Relaxed point defects in BaIn2O4 (P21/c)

Each is one defect in a periodic cell, named by the atoms that it adds and removes. Nearby atoms may have rearranged, and its site needn't be the most stable one. Unless it was free, the lattice is the bulk crystal's, which may come from another functional.

One interstitial B atom (BBa16In32O64, charge +2, atomic moments summing to 0.7 μB), loosely relaxed in r2SCAN:
113
Lattice="0 -11.6942 0 10.4237 -5.8471 -0.0104 -4.9525 0 13.6042" pbc="T T T"
O 6.484 -9.209 0.214
O 6.497 -15.131 0.273
In 5.494 -7.337 0.467
O 9.262 -16.359 0.717
In 5.511 -13.249 0.715
O 9.194 -10.552 0.724
Ba 9.258 -13.222 0.807
In 2.465 -7.243 0.84
O 4.086 -5.614 0.802
In 2.504 -13.148 0.935
O 4.058 -11.425 0.903
Ba 9.35 -7.351 0.855
O 1.344 -3.127 1.566
O 1.568 -8.963 1.693
O 1.456 -11.731 2.066
O 1.564 -5.866 2.1
O 6.404 -7.261 2.409
O 6.595 -13.019 2.451
Ba 7.046 -10.481 2.45
In -0.045 -10.283 2.542
In -0.048 -4.421 2.53
O 3.843 -14.009 2.577
In 3.023 -10.291 2.619
O 4.331 -8.449 2.573
Ba 6.87 -4.463 2.622
In 2.977 -4.304 2.577
B 5.558 -8.114 3.08
O 9.184 -14.58 3.171
O 9.059 -8.76 3.235
O 9.115 -17.493 3.547
O -1.17 -5.831 3.556
In 8.038 -13.214 4.24
In 4.969 -13.129 4.153
O 4.047 -11.172 4.236
Ba 0.986 -7.384 4.172
O 4.139 -4.981 4.21
Ba 1.029 -1.496 4.198
O 1.376 -10.011 4.342
O 6.1 -8.663 4.273
In 8.003 -7.353 4.34
O 1.352 -4.112 4.306
O 6.501 -14.601 4.707
In 4.541 -6.877 5.047
O 6.607 -11.84 5.099
O 6.545 -6.083 5.301
In 5.432 -10.239 5.789
In 5.516 -15.91 5.934
Ba -1.204 -4.465 5.939
O 3.94 -14.324 5.97
Ba -1.285 -10.279 5.971
O -1.262 -7.621 6.049
In 2.45 -4.4 6.04
In 2.416 -10.316 6.109
O -1.27 -1.788 6.081
O 3.934 -8.572 6.197
O 1.437 -12.175 6.544
O 1.456 -6.293 6.521
O 4.103 -5.595 6.907
O 4.067 -11.325 7.059
O 6.806 -9.853 7.347
O 6.726 -15.706 7.592
In 3.041 -13.149 7.565
Ba 6.784 -13.042 7.603
O 1.53 -9.118 7.706
In -0.02 -7.326 7.723
In 2.897 -7.305 7.737
O 1.607 -3.281 7.698
In 0.023 -13.162 7.772
Ba 6.865 -7.233 7.781
O -1.118 -11.473 8.373
O -1.093 -5.631 8.371
O -0.99 -8.745 8.883
O -0.983 -2.908 8.862
O 4.075 -13.463 9.313
O 1.438 -6.433 9.35
In -2.548 -4.333 9.273
Ba 4.431 -16.072 9.371
O 1.372 -12.28 9.402
In 0.518 -10.272 9.431
In -2.523 -10.162 9.375
Ba 4.406 -10.171 9.366
O 4.106 -7.537 9.366
In 0.521 -4.427 9.401
O 6.655 -11.735 9.912
O 6.7 -5.87 10.039
O -3.707 -2.962 10.322
O -3.696 -8.825 10.448
In 2.465 -13.197 10.979
Ba -1.419 -13.135 10.994
In 5.506 -13.098 11.017
O 1.667 -9.337 10.96
Ba -1.477 -7.257 10.954
In 2.517 -7.34 10.996
O 1.554 -3.501 11.023
O -1.056 -10.516 11.098
In 5.549 -7.251 11.083
O -1.129 -4.656 11.065
O 3.971 -11.652 11.476
O 4.007 -5.795 11.528
O 4.062 -14.374 12.011
O 4.126 -8.531 12.065
In 2.98 -10.229 12.609
O 1.437 -6.156 12.595
O 1.427 -12.029 12.737
In 3.001 -4.381 12.652
Ba -3.83 -4.301 12.698
Ba -3.785 -10.178 12.76
O -3.801 -6.965 12.849
In -0.034 -4.352 12.778
In -0.055 -10.27 12.873
O -3.704 -1.158 12.865
O -1.113 -8.391 13.292
O -1.047 -2.533 13.332

One interstitial Ni atom (Ba16In32NiO64, charge +2), loosely relaxed in r2SCAN:
113
Lattice="0 -11.6942 0 10.4237 -5.8471 -0.0104 -4.9525 0 13.6042" pbc="T T T"
O 6.506 -15.107 0.236
O 6.534 -9.197 0.319
Ba 9.641 -6.98 0.65
O 9.255 -16.131 0.717
In 5.57 -13.232 0.655
In 5.492 -7.303 0.701
Ba 9.264 -13.185 0.841
O 4.131 -11.405 0.932
O 8.862 -10.349 0.901
O 4.073 -5.573 0.91
In 2.553 -13.161 0.967
In 2.515 -7.28 0.954
Ni 7.906 -8.831 1.549
O 1.343 -3.162 1.517
O 1.439 -8.956 1.636
O 1.466 -11.691 2.015
O 1.414 -5.867 2.046
O 7.019 -7.249 2.121
O 6.523 -13.118 2.479
In -0.059 -10.211 2.58
In 2.953 -10.177 2.645
O 4.002 -8.198 2.586
Ba 6.941 -4.46 2.575
In -0.104 -4.423 2.564
In 2.915 -4.361 2.628
O 3.72 -14.068 2.691
Ba 6.34 -10.596 2.74
O 9.128 -8.577 2.917
O 9.176 -14.493 3.198
O -1.234 -11.584 3.634
O 9.082 -11.559 3.621
O 4.039 -11.17 4.185
In 7.979 -7.367 4.221
Ba 0.97 -7.307 4.21
O 3.916 -5.327 4.249
Ba 1.046 -1.462 4.175
In 4.869 -13.245 4.253
In 7.969 -13.215 4.279
O 1.392 -9.941 4.318
O 1.27 -4.099 4.312
In 4.783 -7.337 4.358
O 6.442 -14.714 4.715
O 6.398 -8.825 4.669
O 6.456 -6.122 5.064
O 6.462 -11.986 5.209
O 3.873 -14.345 5.936
In 5.425 -10.249 5.897
In 5.426 -4.419 5.854
Ba -1.345 -10.265 5.968
O 3.864 -8.475 5.989
Ba -1.339 -4.458 5.994
In 2.405 -4.429 6.038
O -1.278 -1.804 5.995
In 2.385 -10.258 6.104
O -1.287 -7.6 6.077
O 1.421 -12.142 6.52
O 1.42 -6.285 6.542
O 3.99 -11.27 7.064
O 4.019 -5.442 7.065
O 6.739 -15.828 7.494
O 6.732 -9.946 7.516
In 3.013 -13.14 7.552
In 2.992 -7.259 7.617
Ba 6.806 -7.272 7.616
In 0.001 -13.177 7.708
Ba 6.781 -13.15 7.665
O 1.564 -9.08 7.724
O 1.573 -3.238 7.672
In 0.003 -7.329 7.751
O -1.082 -11.487 8.362
O -1.077 -5.634 8.398
O -0.992 -2.912 8.839
O -0.995 -8.761 8.879
O 4.101 -13.4 9.289
In -2.534 -10.211 9.317
O 4.082 -7.569 9.339
In -2.529 -4.357 9.325
Ba 4.436 -16.042 9.399
O 1.414 -12.242 9.388
In 0.513 -10.27 9.425
Ba 4.451 -10.2 9.382
O 1.43 -6.411 9.385
In 0.53 -4.416 9.395
O 6.692 -5.937 9.911
O 6.707 -11.774 9.975
O -3.697 -8.85 10.387
O -3.696 -3.009 10.384
In 2.507 -13.172 10.946
Ba -1.399 -13.142 10.986
Ba -1.405 -7.271 10.988
In 2.504 -7.309 11.005
In 5.576 -7.262 11.023
O 1.607 -3.481 10.976
In 5.557 -13.109 11.055
O -1.098 -10.508 11.104
O 1.565 -9.31 11.054
O -1.122 -4.64 11.109
O 4.044 -11.634 11.568
O 4.048 -5.801 11.59
O 4.074 -14.332 12
O 4.128 -8.517 12.039
In 2.954 -10.199 12.56
In 2.987 -4.338 12.611
O 1.424 -11.99 12.68
Ba -3.698 -10.103 12.743
O 1.389 -6.159 12.652
Ba -3.752 -4.319 12.701
In -0.038 -4.392 12.833
O -3.556 -1.104 12.78
In -0.047 -10.243 12.862
O -3.711 -7.007 12.874
O -1.027 -8.383 13.338
O -1.013 -2.527 13.36

One interstitial Ni atom (Ba16In32NiO64, charge +4, atomic moments summing to 1.8 μB), loosely relaxed in r2SCAN:
113
Lattice="0 -11.6942 0 10.4237 -5.8471 -0.0104 -4.9525 0 13.6042" pbc="T T T"
O 6.518 -15.08 0.247
O 6.513 -9.204 0.292
O 9.21 -16.485 0.741
In 5.53 -13.198 0.735
O 9.193 -10.483 0.742
In 5.469 -7.321 0.754
Ba 9.259 -13.163 0.85
O 3.938 -11.359 0.905
O 4.067 -5.537 0.857
In 2.526 -13.178 1.015
In 2.506 -7.281 0.963
Ba 8.772 -7.744 1.064
O 0.889 -11.952 1.629
O 1.481 -9.104 1.56
O 1.406 -3.204 1.555
O 1.489 -5.911 2.112
O 6.567 -12.954 2.484
O 6.591 -7.067 2.48
O 3.803 -14.003 2.64
In -0.018 -10.27 2.617
In 3.13 -10.095 2.595
O 3.909 -8.109 2.564
In -0.03 -4.465 2.562
In 2.99 -4.353 2.64
Ba 6.862 -4.43 2.623
Ba 6.833 -10.363 2.674
O 9.186 -14.562 3.151
O 9.143 -8.829 3.363
O -1.256 -11.627 3.624
O -1.209 -5.845 3.566
O 4.199 -11.093 4.105
In 4.967 -13.125 4.199
O 1.508 -10.114 4.186
Ba 1.078 -7.373 4.245
In 4.953 -7.252 4.211
O 4.107 -5.258 4.186
Ba 1.014 -1.508 4.16
In 8.018 -13.231 4.276
In 7.994 -7.355 4.327
O 1.386 -4.129 4.308
O 6.47 -14.641 4.733
O 6.434 -8.773 4.733
O 6.604 -11.908 5.213
O 6.557 -6.054 5.222
In 5.461 -10.225 5.849
O 3.9 -14.309 5.898
O 3.851 -8.452 5.891
Ba -1.314 -4.445 5.939
In 5.428 -4.364 5.854
Ba -1.381 -10.292 5.976
O -1.203 -7.64 6.039
In 2.431 -10.264 6.066
In 2.428 -4.398 6.074
O -1.238 -1.756 6.08
O 1.454 -12.132 6.509
O 1.437 -6.258 6.573
O 4.042 -11.276 7.02
O 4.027 -5.404 7.086
O 6.72 -15.778 7.514
In 3.055 -13.138 7.518
In 3.048 -7.269 7.531
O 6.684 -9.9 7.558
Ba 6.861 -7.246 7.614
In 0.053 -13.17 7.741
Ba 6.799 -13.09 7.655
O 1.627 -9.082 7.704
In 0.02 -7.312 7.746
O 1.583 -3.226 7.695
O -1.076 -11.48 8.373
O -1.12 -5.628 8.381
O -0.954 -8.761 8.866
O -0.988 -2.897 8.858
O 4.098 -13.403 9.285
In -2.513 -10.18 9.267
Ba 4.401 -10.166 9.348
In -2.533 -4.306 9.319
Ba 4.464 -16.027 9.434
O 1.374 -12.276 9.411
In 0.527 -10.282 9.386
O 3.978 -7.428 9.408
In 0.517 -4.412 9.393
O 1.294 -6.442 9.484
O 6.694 -11.692 10.034
O 6.736 -5.909 9.967
O -3.66 -8.706 10.234
O -3.701 -2.976 10.444
Ba -1.344 -7.169 10.921
O 1.683 -3.531 10.948
In 2.492 -13.181 10.955
Ba -1.378 -13.106 10.97
In 5.511 -13.072 11.035
O 1.572 -9.425 11.032
In 2.356 -7.44 11.002
In 5.5 -7.267 10.976
O -1.11 -10.468 11.117
O -1.081 -4.58 11.108
O 3.995 -11.624 11.486
O 4.076 -14.332 12.039
O 4.005 -8.434 12.036
O 4.582 -5.589 11.96
Ba -3.29 -9.797 12.538
In 2.975 -10.255 12.634
In 2.951 -4.357 12.576
O 1.414 -11.999 12.739
O 1.54 -6.178 12.689
Ba -3.785 -4.376 12.746
In 0.013 -10.215 12.842
O -3.729 -1.045 12.848
O -3.712 -7.055 12.855
In -0.054 -4.338 12.863
O -1.032 -8.332 13.304
O -1.04 -2.454 13.346
Ni -4.95 -11.691 13.602

One interstitial Ni atom (Ba16In32NiO64), loosely relaxed in r2SCAN:
113
Lattice="0 -11.6942 0 10.4237 -5.8471 -0.0104 -4.9525 0 13.6042" pbc="T T T"
O 6.523 -15.124 0.225
O 6.55 -9.207 0.221
In 5.617 -13.263 0.587
O 4.148 -11.622 0.567
O 9.142 -16.414 0.681
O 9.228 -10.508 0.719
In 5.542 -7.342 0.701
Ba 9.321 -13.166 0.808
Ba 9.332 -7.343 0.799
In 2.497 -7.223 0.95
O 4.082 -5.57 0.885
In 2.511 -13.133 0.966
O 1.199 -8.843 1.583
O 1.359 -3.083 1.588
O 1.328 -11.657 1.947
O 1.469 -5.779 2.049
Ni 4.368 -11.446 2.422
O 6.48 -12.876 2.456
In -0.206 -10.266 2.484
O 6.494 -7.098 2.506
In -0.06 -4.374 2.539
Ba 7.019 -10.229 2.569
Ba 6.819 -4.456 2.593
O 3.817 -14.097 2.701
In 2.71 -9.874 2.744
In 2.978 -4.35 2.655
O 3.555 -7.902 2.786
O 9.083 -14.516 3.115
O 9.197 -8.631 3.172
O -1.307 -11.578 3.641
O -1.232 -5.742 3.601
Ba 1.055 -1.444 4.143
In 7.995 -13.18 4.236
Ba 0.989 -7.256 4.191
In 4.921 -7.262 4.236
In 4.955 -13.26 4.304
O 4.081 -11.247 4.286
In 7.992 -7.353 4.276
O 4.084 -5.222 4.262
O 1.356 -4.098 4.341
O 1.296 -9.915 4.372
O 6.507 -14.703 4.741
O 6.441 -8.818 4.702
O 6.574 -11.979 5.249
O 6.538 -6.116 5.251
In 5.472 -10.267 5.839
O 3.892 -8.492 5.932
In 5.473 -4.411 5.899
O 3.949 -14.333 5.997
Ba -1.336 -10.259 5.954
O -1.228 -7.605 6.038
Ba -1.291 -4.422 5.957
In 2.429 -10.253 6.096
In 2.458 -4.408 6.065
O -1.256 -1.77 6.069
O 1.46 -12.138 6.506
O 1.468 -6.281 6.538
O 4.033 -11.257 7.075
O 4.039 -5.428 7.094
O 6.757 -9.949 7.517
O 6.752 -15.785 7.556
In 3.045 -13.115 7.569
In 3.055 -7.286 7.551
In 0.04 -13.162 7.732
Ba 6.849 -13.127 7.654
O 1.582 -9.082 7.706
In 0.038 -7.316 7.738
Ba 6.833 -7.293 7.661
O 1.597 -3.231 7.686
O -1.039 -5.603 8.349
O -1.044 -11.455 8.363
O -0.983 -8.728 8.878
O -0.962 -2.883 8.888
O 4.15 -13.422 9.289
O 1.469 -12.255 9.348
In -2.501 -10.204 9.35
O 4.123 -7.595 9.288
In -2.495 -4.359 9.33
Ba 4.478 -16.041 9.4
In 0.548 -10.267 9.386
Ba 4.499 -10.208 9.386
O 1.423 -6.43 9.387
In 0.559 -4.419 9.396
O 6.771 -11.809 9.955
O 6.742 -5.946 9.97
O -3.665 -3.019 10.404
O -3.654 -8.882 10.468
In 2.554 -13.179 10.943
Ba -1.406 -13.138 11.041
O 1.62 -9.35 10.993
In 2.512 -7.355 10.96
Ba -1.391 -7.295 11.025
In 5.572 -7.276 11.044
O 1.669 -3.486 10.953
In 5.599 -13.119 11.06
O -1.041 -10.508 11.074
O -1.044 -4.676 11.07
O 4.078 -11.656 11.502
O 4.01 -5.837 11.5
O 4.135 -14.385 12.019
O 4.121 -8.547 11.998
O 1.539 -12.041 12.627
In 3.034 -10.249 12.621
In 2.988 -4.391 12.586
O 1.41 -6.194 12.663
Ba -3.768 -10.208 12.808
In 0.041 -10.193 12.788
Ba -3.764 -4.303 12.769
O -3.681 -1.177 12.838
O -3.665 -6.957 12.851
In -0.048 -4.423 12.851
O -1.036 -8.402 13.428
O -1.048 -2.604 13.37

One interstitial Ni atom (Ba16In32NiO64, charge +1, atomic moments summing to 1 μB), loosely relaxed in r2SCAN:
113
Lattice="0 -11.6942 0 10.4237 -5.8471 -0.0104 -4.9525 0 13.6042" pbc="T T T"
O 6.542 -15.129 0.237
O 6.543 -9.212 0.198
In 5.638 -13.262 0.491
O 4.159 -11.614 0.647
O 9.193 -16.427 0.676
O 9.233 -10.491 0.717
In 5.55 -7.348 0.689
Ba 9.344 -13.149 0.789
Ba 9.34 -7.355 0.781
O 4.093 -5.579 0.895
In 2.524 -13.149 0.956
In 2.51 -7.235 0.956
O 1.219 -8.845 1.607
O 1.36 -3.089 1.578
O 1.501 -11.582 2.003
O 1.479 -5.796 2.061
O 6.327 -12.679 2.373
Ni 4.554 -11.549 2.534
In -0.195 -10.237 2.49
Ba 7.086 -10.125 2.549
O 6.516 -7.131 2.499
In -0.049 -4.381 2.543
Ba 6.823 -4.499 2.583
In 2.977 -4.355 2.662
O 3.751 -14.076 2.754
In 2.723 -9.903 2.783
O 3.627 -8.004 2.759
O 9.021 -14.492 3.081
O 9.233 -8.616 3.18
O -1.273 -11.577 3.623
O -1.268 -5.726 3.606
Ba 1.062 -1.449 4.146
In 7.95 -13.156 4.234
O 3.934 -11.205 4.24
Ba 0.958 -7.256 4.196
In 4.936 -7.278 4.234
O 4.102 -5.247 4.238
In 8.017 -7.345 4.285
O 1.361 -4.114 4.344
In 4.874 -13.321 4.384
O 1.27 -9.897 4.385
O 6.479 -14.711 4.69
O 6.454 -8.82 4.719
O 6.441 -12.011 5.221
O 6.557 -6.119 5.238
In 5.465 -10.239 5.865
O 3.897 -8.5 5.936
In 5.48 -4.434 5.892
O 3.933 -14.358 6.036
Ba -1.341 -10.249 5.956
O -1.271 -7.58 6.032
Ba -1.268 -4.411 5.978
In 2.403 -10.244 6.11
In 2.443 -4.423 6.081
O -1.252 -1.767 6.073
O 1.456 -12.14 6.503
O 1.457 -6.293 6.535
O 4.027 -11.263 7.048
O 4.039 -5.441 7.079
O 6.755 -15.781 7.537
O 6.769 -9.969 7.518
In 3.023 -13.107 7.592
In 3.047 -7.289 7.557
In 0.035 -13.159 7.734
Ba 6.836 -13.12 7.674
O 1.57 -9.075 7.709
In 0.025 -7.316 7.735
Ba 6.833 -7.299 7.668
O 1.592 -3.236 7.693
O -1.044 -11.453 8.368
O -1.043 -5.609 8.362
O -0.989 -8.73 8.872
O -0.963 -2.888 8.882
O 4.153 -13.419 9.29
O 1.477 -12.254 9.332
In -2.506 -10.203 9.34
O 4.131 -7.598 9.282
In -2.491 -4.36 9.34
Ba 4.475 -16.044 9.391
In 0.544 -10.265 9.391
Ba 4.497 -10.212 9.384
O 1.434 -6.424 9.376
In 0.559 -4.42 9.404
O 6.766 -11.798 9.974
O 6.74 -5.941 9.969
O -3.658 -8.874 10.447
O -3.661 -3.009 10.402
In 2.559 -13.186 10.926
In 2.519 -7.355 10.947
Ba -1.411 -13.139 11.023
O 1.627 -9.346 10.98
Ba -1.388 -7.301 11.026
In 5.575 -7.271 11.044
O 1.658 -3.485 10.972
In 5.6 -13.12 11.063
O -1.054 -10.507 11.081
O -1.045 -4.68 11.078
O 4.075 -11.663 11.511
O 4.014 -5.837 11.497
O 4.135 -14.386 12.018
O 4.126 -8.546 11.991
O 1.507 -12.021 12.566
In 3.033 -10.242 12.605
In 3.006 -4.394 12.592
O 1.424 -6.189 12.67
Ba -3.752 -10.19 12.793
In 0.027 -10.207 12.792
In -0.034 -4.435 12.848
Ba -3.76 -4.312 12.755
O -3.664 -6.973 12.861
O -3.687 -1.159 12.859
O -1.038 -8.416 13.433
O -1.037 -2.606 13.365

One interstitial Ni atom (Ba16In32NiO64, charge +3, atomic moments summing to 0.9 μB), loosely relaxed in r2SCAN:
113
Lattice="0 -11.6942 0 10.4237 -5.8471 -0.0104 -4.9525 0 13.6042" pbc="T T T"
O 6.517 -15.08 0.252
O 6.513 -9.201 0.288
O 9.196 -16.5 0.745
In 5.524 -13.196 0.739
O 9.198 -10.481 0.736
In 5.465 -7.315 0.747
Ba 9.256 -13.139 0.851
O 3.935 -11.356 0.913
O 4.063 -5.537 0.852
In 2.522 -13.183 1.012
In 2.496 -7.286 0.964
Ba 8.785 -7.739 1.07
O 1.415 -3.213 1.55
O 0.884 -11.955 1.631
O 1.478 -9.115 1.563
O 1.487 -5.914 2.117
O 6.562 -12.946 2.483
O 6.582 -7.062 2.472
O 3.807 -14.004 2.634
In -0.033 -10.275 2.628
In 3.123 -10.089 2.606
O 3.902 -8.107 2.568
In -0.04 -4.463 2.569
In 2.987 -4.357 2.64
Ba 6.876 -4.442 2.628
Ba 6.86 -10.354 2.663
O 9.178 -14.552 3.119
O 9.152 -8.809 3.351
O -1.261 -11.624 3.645
O -1.208 -5.836 3.58
O 4.189 -11.093 4.112
In 4.966 -13.126 4.201
O 1.504 -10.107 4.192
Ba 1.056 -7.367 4.239
In 4.954 -7.253 4.211
O 4.103 -5.26 4.187
Ba 0.999 -1.497 4.166
In 8.028 -13.228 4.274
In 7.999 -7.357 4.332
O 1.391 -4.116 4.309
O 6.467 -14.64 4.72
O 6.426 -8.778 4.72
O 6.598 -11.906 5.209
O 6.55 -6.063 5.226
O 3.906 -14.309 5.901
In 5.464 -10.222 5.854
O 3.853 -8.453 5.898
Ba -1.318 -4.447 5.943
In 5.435 -4.363 5.853
Ba -1.382 -10.294 5.976
O -1.2 -7.656 6.038
In 2.432 -10.265 6.066
In 2.429 -4.396 6.074
O -1.245 -1.764 6.09
O 1.455 -12.132 6.512
O 1.438 -6.26 6.566
O 4.042 -11.275 7.027
O 4.027 -5.403 7.084
O 6.727 -15.769 7.504
In 3.054 -13.141 7.518
In 3.047 -7.268 7.533
O 6.682 -9.883 7.558
Ba 6.862 -7.244 7.618
In 0.047 -13.171 7.741
Ba 6.803 -13.088 7.653
O 1.625 -9.081 7.698
In 0.017 -7.315 7.74
O 1.578 -3.226 7.691
O -1.068 -11.471 8.369
O -1.113 -5.631 8.387
O -0.946 -8.756 8.878
O -0.984 -2.896 8.872
O 4.092 -13.415 9.284
In -2.518 -10.178 9.263
In -2.544 -4.309 9.322
Ba 4.482 -16.037 9.429
O 1.376 -12.275 9.41
In 0.526 -10.282 9.387
Ba 4.427 -10.172 9.356
O 3.981 -7.436 9.403
In 0.519 -4.41 9.392
O 1.304 -6.441 9.477
O 6.74 -5.912 9.946
O 6.692 -11.7 10.018
O -3.671 -8.729 10.246
O -3.692 -2.984 10.476
Ba -1.377 -7.184 10.935
In 2.495 -13.178 10.954
Ba -1.393 -13.092 10.964
In 5.522 -13.074 11.027
O 1.579 -9.427 11.029
In 2.362 -7.446 10.99
In 5.516 -7.262 10.964
O 1.678 -3.53 10.956
O -1.101 -10.473 11.124
O -1.075 -4.591 11.108
O 3.996 -11.622 11.481
O 4.066 -14.323 12.043
O 4.006 -8.423 12.033
O 4.588 -5.585 11.959
Ba -3.303 -9.799 12.528
In 2.984 -10.25 12.632
In 2.955 -4.352 12.579
O 1.418 -11.999 12.745
O 1.543 -6.181 12.681
Ba -3.781 -4.398 12.742
In 0.015 -10.221 12.849
O -3.716 -1.031 12.844
O -3.718 -7.056 12.861
In -0.047 -4.34 12.858
O -1.033 -8.336 13.309
O -1.038 -2.455 13.341
Ni -4.951 -11.692 13.602

One interstitial Cu atom (Ba16CuIn32O64, charge +1), loosely relaxed in r2SCAN:
113
Lattice="0 -11.6942 0 10.4237 -5.8471 -0.0104 -4.9525 0 13.6042" pbc="T T T"
O 6.549 -15.122 0.233
O 6.549 -9.226 0.223
In 5.652 -13.252 0.52
O 4.139 -11.606 0.541
O 9.207 -16.43 0.661
O 9.227 -10.51 0.723
In 5.543 -7.357 0.708
Ba 9.352 -13.169 0.791
Ba 9.311 -7.36 0.783
In 2.501 -13.151 0.945
O 4.095 -5.574 0.908
In 2.517 -7.241 0.958
O 1.224 -8.841 1.632
O 1.358 -3.102 1.569
O 1.496 -11.586 2.02
O 1.494 -5.803 2.069
O 6.367 -12.794 2.438
Cu 4.432 -11.497 2.38
In -0.195 -10.256 2.478
O 6.532 -7.115 2.496
In -0.043 -4.392 2.53
Ba 7.066 -10.179 2.574
Ba 6.824 -4.484 2.591
O 3.674 -8.041 2.733
In 2.975 -4.33 2.656
O 3.681 -13.999 2.784
In 2.683 -9.893 2.839
O 9.045 -14.517 3.098
O 9.211 -8.648 3.178
O -1.27 -11.594 3.616
O -1.253 -5.741 3.593
Ba 1.055 -1.465 4.148
In 7.962 -13.174 4.229
O 4.043 -11.153 4.196
Ba 0.955 -7.252 4.205
In 4.943 -7.268 4.226
O 4.119 -5.231 4.205
In 4.916 -13.268 4.347
In 8.01 -7.35 4.28
O 1.357 -4.123 4.343
O 1.268 -9.901 4.418
O 6.48 -14.701 4.705
O 6.455 -8.813 4.715
O 6.49 -11.989 5.23
O 6.554 -6.108 5.238
Ba -1.353 -10.241 5.949
In 5.46 -10.233 5.853
O 3.886 -8.491 5.925
In 5.472 -4.415 5.885
O 3.934 -14.335 5.998
O -1.25 -7.576 6.035
Ba -1.299 -4.418 5.979
In 2.395 -10.236 6.146
In 2.443 -4.407 6.079
O -1.252 -1.772 6.069
O 1.456 -12.142 6.508
O 1.459 -6.283 6.548
O 4.025 -11.263 7.036
O 4.037 -5.431 7.067
O 6.741 -15.786 7.544
O 6.752 -9.962 7.524
In 3.034 -13.117 7.576
In 3.054 -7.282 7.553
In 0.036 -13.165 7.737
Ba 6.837 -13.129 7.661
O 1.583 -9.07 7.74
In 0.03 -7.312 7.746
Ba 6.832 -7.301 7.662
O 1.594 -3.235 7.698
O -1.047 -11.454 8.354
O -1.046 -5.603 8.366
O -0.992 -8.729 8.868
O -0.967 -2.881 8.896
O 4.155 -13.414 9.285
O 1.478 -12.252 9.336
In -2.51 -10.204 9.338
O 4.124 -7.597 9.284
In -2.499 -4.353 9.337
Ba 4.479 -16.042 9.392
In 0.538 -10.269 9.392
Ba 4.494 -10.21 9.377
O 1.419 -6.423 9.394
In 0.556 -4.415 9.414
O 6.77 -11.801 9.972
O 6.745 -5.951 9.971
O -3.669 -3.015 10.413
O -3.657 -8.879 10.454
In 2.562 -13.187 10.928
Ba -1.405 -13.144 11.047
O 1.606 -9.354 11.005
In 2.509 -7.36 10.955
Ba -1.39 -7.294 11.024
In 5.569 -7.273 11.049
O 1.655 -3.482 10.976
In 5.602 -13.125 11.064
O -1.052 -10.514 11.059
O -1.052 -4.67 11.092
O 4.083 -11.66 11.503
O 4.004 -5.841 11.486
O 4.133 -14.387 12.014
O 4.116 -8.551 11.994
O 1.534 -12.031 12.589
In 3.04 -10.254 12.615
In 3.007 -4.396 12.588
O 1.428 -6.194 12.69
Ba -3.737 -10.191 12.797
In 0.049 -10.183 12.751
Ba -3.767 -4.324 12.757
O -3.668 -6.982 12.87
In -0.031 -4.437 12.861
O -3.701 -1.161 12.861
O -1.031 -8.405 13.412
O -1.023 -2.605 13.399

One interstitial Cu atom (Ba16CuIn32O64, charge +3), relaxed in r2SCAN:
113
Lattice="0 -11.6942 0 10.4237 -5.8471 -0.0104 -4.9525 0 13.6042" pbc="T T T"
O 6.511 -15.078 0.256
O 6.51 -9.203 0.294
In 5.523 -13.198 0.74
O 9.192 -10.477 0.737
O 9.16 -16.488 0.763
Ba 9.257 -13.158 0.849
In 5.464 -7.318 0.751
O 3.928 -11.364 0.905
O 4.064 -5.538 0.852
In 2.516 -13.189 0.993
In 2.498 -7.289 0.966
Ba 8.75 -7.715 1.068
O 0.863 -11.962 1.609
O 1.484 -9.123 1.551
O 1.41 -3.211 1.559
O 1.482 -5.915 2.113
O 6.559 -12.935 2.483
O 6.575 -7.06 2.48
O 3.8 -13.997 2.629
In -0.044 -10.263 2.612
In 3.127 -10.093 2.598
O 3.902 -8.106 2.566
In -0.045 -4.46 2.568
In 2.981 -4.353 2.64
Ba 6.878 -4.432 2.626
Ba 6.847 -10.352 2.676
O 9.179 -14.543 3.125
O 9.146 -8.798 3.335
O -1.214 -5.829 3.583
O -1.244 -11.618 3.658
O 4.195 -11.09 4.106
In 4.968 -13.123 4.193
O 1.505 -10.113 4.18
Ba 1.055 -7.369 4.243
In 4.956 -7.247 4.209
O 4.102 -5.254 4.185
Ba 1 -1.503 4.159
In 8.023 -13.226 4.271
In 8.005 -7.351 4.335
O 1.383 -4.125 4.314
O 6.463 -14.638 4.718
O 6.43 -8.77 4.725
O 6.598 -11.908 5.217
O 6.552 -6.053 5.225
In 5.464 -10.221 5.85
O 3.898 -14.306 5.896
O 3.85 -8.45 5.894
Ba -1.316 -4.45 5.941
In 5.431 -4.356 5.854
Ba -1.384 -10.287 5.983
O -1.204 -7.646 6.041
In 2.428 -10.262 6.063
In 2.428 -4.4 6.075
O -1.237 -1.779 6.088
O 1.453 -12.132 6.51
O 1.44 -6.263 6.572
O 4.039 -11.273 7.019
O 4.028 -5.403 7.086
O 6.718 -15.753 7.505
In 3.054 -13.138 7.518
In 3.049 -7.27 7.537
O 6.685 -9.894 7.556
Ba 6.863 -7.252 7.609
In 0.049 -13.177 7.742
Ba 6.799 -13.086 7.656
O 1.626 -9.085 7.703
In 0.016 -7.318 7.745
O 1.586 -3.229 7.696
O -1.071 -11.479 8.37
O -1.113 -5.629 8.38
O -0.951 -8.762 8.877
O -0.98 -2.9 8.873
O 4.099 -13.405 9.281
In -2.525 -10.184 9.26
In -2.54 -4.311 9.325
Ba 4.48 -16.03 9.438
O 1.375 -12.281 9.414
In 0.523 -10.288 9.39
Ba 4.428 -10.171 9.352
O 3.981 -7.433 9.413
In 0.518 -4.414 9.399
O 1.302 -6.444 9.48
O 6.724 -5.921 9.93
O 6.699 -11.709 10.016
O -3.667 -8.741 10.264
O -3.695 -2.996 10.471
Ba -1.367 -7.185 10.922
In 2.501 -13.18 10.955
Ba -1.396 -13.106 10.966
In 5.527 -13.077 11.03
O 1.577 -9.427 11.032
In 2.359 -7.442 10.999
In 5.527 -7.275 10.977
O 1.689 -3.539 10.958
O -1.095 -10.478 11.116
O -1.07 -4.601 11.108
O 4 -11.62 11.486
O 4.071 -14.323 12.038
O 4 -8.413 12.047
O 4.609 -5.578 11.974
Ba -3.267 -9.82 12.531
In 2.983 -10.245 12.632
In 2.961 -4.345 12.597
O 1.417 -11.999 12.746
O 1.547 -6.174 12.688
Ba -3.784 -4.377 12.747
In 0.018 -10.221 12.845
O -3.679 -1.047 12.823
O -3.711 -7.057 12.861
In -0.048 -4.34 12.858
O -1.031 -8.335 13.304
O -1.035 -2.46 13.337
Cu -4.95 -11.692 13.598
